Relaxed structures: WMoGe4

The outermost plane of Mo on both faces of a (110) film of WMoGe4 was replaced by Ti, V or Ta. The film has 24 atoms in its cell. They relaxed, at the in-plane lattice that an earlier step gave it.

A (110) film of WMoGe4, about 9 Å thick, relaxed in PBEsol:
24
Lattice="8.1944 0 0 0 4.6669 0 0 0 20.0003" pbc="T T F"
Ge 1.289 0 6.385
Ge 6.906 0 6.385
Ge 2.804 2.333 6.438
Ge 5.391 2.333 6.438
Mo 4.097 0 6.632
W 0 2.333 6.673
Ge 2.754 0 8.797
Ge 5.441 0 8.797
Ge 1.367 2.333 8.827
Ge 6.828 2.333 8.827
W 0 0 8.867
Mo 4.097 2.333 8.877
Mo 4.097 0 11.123
W 0 2.333 11.133
Ge 1.367 0 11.173
Ge 6.828 0 11.173
Ge 2.754 2.333 11.203
Ge 5.441 2.333 11.203
W 0 0 13.328
Mo 4.097 2.333 13.369
Ge 2.804 0 13.562
Ge 5.391 0 13.562
Ge 1.289 2.333 13.615
Ge 6.906 2.333 13.615

A (110) film of WMoGe4, about 9 Å thick, relaxed in r2SCAN:
24
Lattice="8.1944 0 0 0 4.6669 0 0 0 20.0003" pbc="T T F"
Ge 1.281 0 6.368
Ge 6.914 0 6.368
Ge 2.812 2.333 6.415
Ge 5.383 2.333 6.415
Mo 4.097 0 6.615
W 0 2.333 6.656
Ge 2.755 0 8.79
Ge 5.439 0 8.79
Ge 1.363 2.333 8.818
Ge 6.832 2.333 8.818
W 0 0 8.858
Mo 4.097 2.333 8.866
Mo 4.097 0 11.135
W 0 2.333 11.143
Ge 1.363 0 11.183
Ge 6.832 0 11.183
Ge 2.755 2.333 11.21
Ge 5.439 2.333 11.21
W 0 0 13.344
Mo 4.097 2.333 13.385
Ge 2.812 0 13.585
Ge 5.383 0 13.585
Ge 1.281 2.333 13.633
Ge 6.914 2.333 13.633

A (110) film of WMoGe4, about 9 Å thick, with Ti for the outermost Mo, relaxed in PBEsol:
24
Lattice="8.1944 0 0 0 4.6669 0 0 0 20.2305" pbc="T T F"
Ge 1.274 0 6.509
Ti 4.097 0 6.542
Ge 6.921 0 6.509
Ge 2.765 2.333 6.584
Ge 5.43 2.333 6.584
W 0 2.333 6.829
Ge 2.764 0 8.884
Ge 5.43 0 8.884
W 0 0 8.953
Ge 1.37 2.333 8.971
Mo 4.097 2.333 8.988
Ge 6.825 2.333 8.971
Mo 4.097 0 11.242
Ge 1.37 0 11.259
Ge 6.825 0 11.259
W 0 2.333 11.277
Ge 2.764 2.333 11.346
Ge 5.43 2.333 11.346
W 0 0 13.401
Ge 2.765 0 13.647
Ge 5.43 0 13.647
Ge 1.274 2.333 13.722
Ti 4.097 2.333 13.689
Ge 6.921 2.333 13.722

A (110) film of WMoGe4, about 9 Å thick, with Ti for the outermost Mo, relaxed in r2SCAN:
24
Lattice="8.1944 0 0 0 4.6669 0 0 0 20.2305" pbc="T T F"
Ge 1.265 0 6.49
Ti 4.097 0 6.508
Ge 6.93 0 6.49
Ge 2.771 2.333 6.557
Ge 5.424 2.333 6.557
W 0 2.333 6.811
W 0 0 8.943
Ge 2.763 0 8.882
Ge 5.431 0 8.882
Ge 1.366 2.333 8.957
Mo 4.097 2.333 8.976
Ge 6.828 2.333 8.957
Ge 1.366 0 11.274
Mo 4.097 0 11.254
Ge 6.828 0 11.274
W 0 2.333 11.288
Ge 2.763 2.333 11.348
Ge 5.431 2.333 11.348
W 0 0 13.42
Ge 2.771 0 13.674
Ge 5.424 0 13.674
Ge 1.265 2.333 13.741
Ti 4.097 2.333 13.722
Ge 6.93 2.333 13.741

A (110) film of WMoGe4, about 9 Å thick, with V for the outermost Mo, spin-polarized, relaxed in PBEsol:
24
Lattice="8.1944 0 0 0 4.6669 0 0 0 20.2305" pbc="T T F"
Ge 1.299 0 6.525
Ge 6.895 0 6.525
Ge 2.808 2.333 6.564
Ge 5.387 2.333 6.564
V 4.097 0 6.726
W 0 2.333 6.797
Ge 2.757 0 8.907
Ge 5.437 0 8.907
Ge 1.365 2.333 8.949
Ge 6.829 2.333 8.949
W 0 0 8.972
Mo 4.097 2.333 8.984
Mo 4.097 0 11.246
Ge 1.365 0 11.282
Ge 6.829 0 11.282
W 0 2.333 11.259
Ge 2.757 2.333 11.324
Ge 5.437 2.333 11.324
W 0 0 13.434
V 4.097 2.333 13.505
Ge 2.808 0 13.667
Ge 5.387 0 13.667
Ge 1.299 2.333 13.706
Ge 6.895 2.333 13.706

A (110) film of WMoGe4, about 9 Å thick, with V for the outermost Mo, spin-polarized, relaxed in r2SCAN (doubtful):
24
Lattice="8.1944 0 0 0 4.6669 0 0 0 20.2305" pbc="T T F"
Ge 1.298 0 6.507
Ge 6.897 0 6.507
Ge 2.776 2.333 6.528
Ge 5.418 2.333 6.528
V 4.097 0 6.682
W 0 2.333 6.773
Ge 2.751 0 8.92
Ge 5.444 0 8.92
Ge 1.358 2.333 8.934
Ge 6.836 2.333 8.934
W 0 0 8.954
Mo 4.097 2.333 8.959
Ge 1.358 0 11.296
Mo 4.097 0 11.272
Ge 6.836 0 11.296
W 0 2.333 11.277
Ge 2.751 2.333 11.311
Ge 5.444 2.333 11.311
W 0 0 13.457
V 4.097 2.333 13.549
Ge 2.776 0 13.703
Ge 5.418 0 13.703
Ge 1.298 2.333 13.724
Ge 6.897 2.333 13.724

A (110) film of WMoGe4, about 9 Å thick, with Ta for the outermost Mo, relaxed in PBEsol:
24
Lattice="8.1944 0 0 0 4.6669 0 0 0 20.2305" pbc="T T F"
Ge 1.269 0 6.505
Ge 6.925 0 6.505
Ge 2.759 2.333 6.514
Ge 5.435 2.333 6.514
Ta 4.097 0 6.613
W 0 2.333 6.819
Ge 2.761 0 8.902
Ge 5.433 0 8.902
W 0 0 8.984
Ge 1.371 2.333 8.953
Mo 4.097 2.333 8.976
Ge 6.824 2.333 8.953
W 0 2.333 11.246
Ge 1.371 0 11.278
Mo 4.097 0 11.254
Ge 6.824 0 11.278
Ge 2.761 2.333 11.328
Ge 5.433 2.333 11.328
W 0 0 13.411
Ta 4.097 2.333 13.618
Ge 2.759 0 13.717
Ge 5.435 0 13.717
Ge 1.269 2.333 13.725
Ge 6.925 2.333 13.725

A (110) film of WMoGe4, about 9 Å thick, with Ta for the outermost Mo, relaxed in r2SCAN:
24
Lattice="8.1944 0 0 0 4.6669 0 0 0 20.2305" pbc="T T F"
Ge 1.264 0 6.486
Ge 6.931 0 6.486
Ge 2.761 2.333 6.491
Ge 5.433 2.333 6.491
Ta 4.097 0 6.591
W 0 2.333 6.807
Ge 2.762 0 8.892
Ge 5.432 0 8.892
Ge 1.368 2.333 8.946
Ge 6.826 2.333 8.946
W 0 0 8.977
Mo 4.097 2.333 8.965
Ge 1.368 0 11.285
Mo 4.097 0 11.266
Ge 6.826 0 11.285
W 0 2.333 11.254
Ge 2.762 2.333 11.338
Ge 5.432 2.333 11.338
W 0 0 13.424
Ta 4.097 2.333 13.639
Ge 2.761 0 13.739
Ge 5.433 0 13.739
Ge 1.264 2.333 13.745
Ge 6.931 2.333 13.745
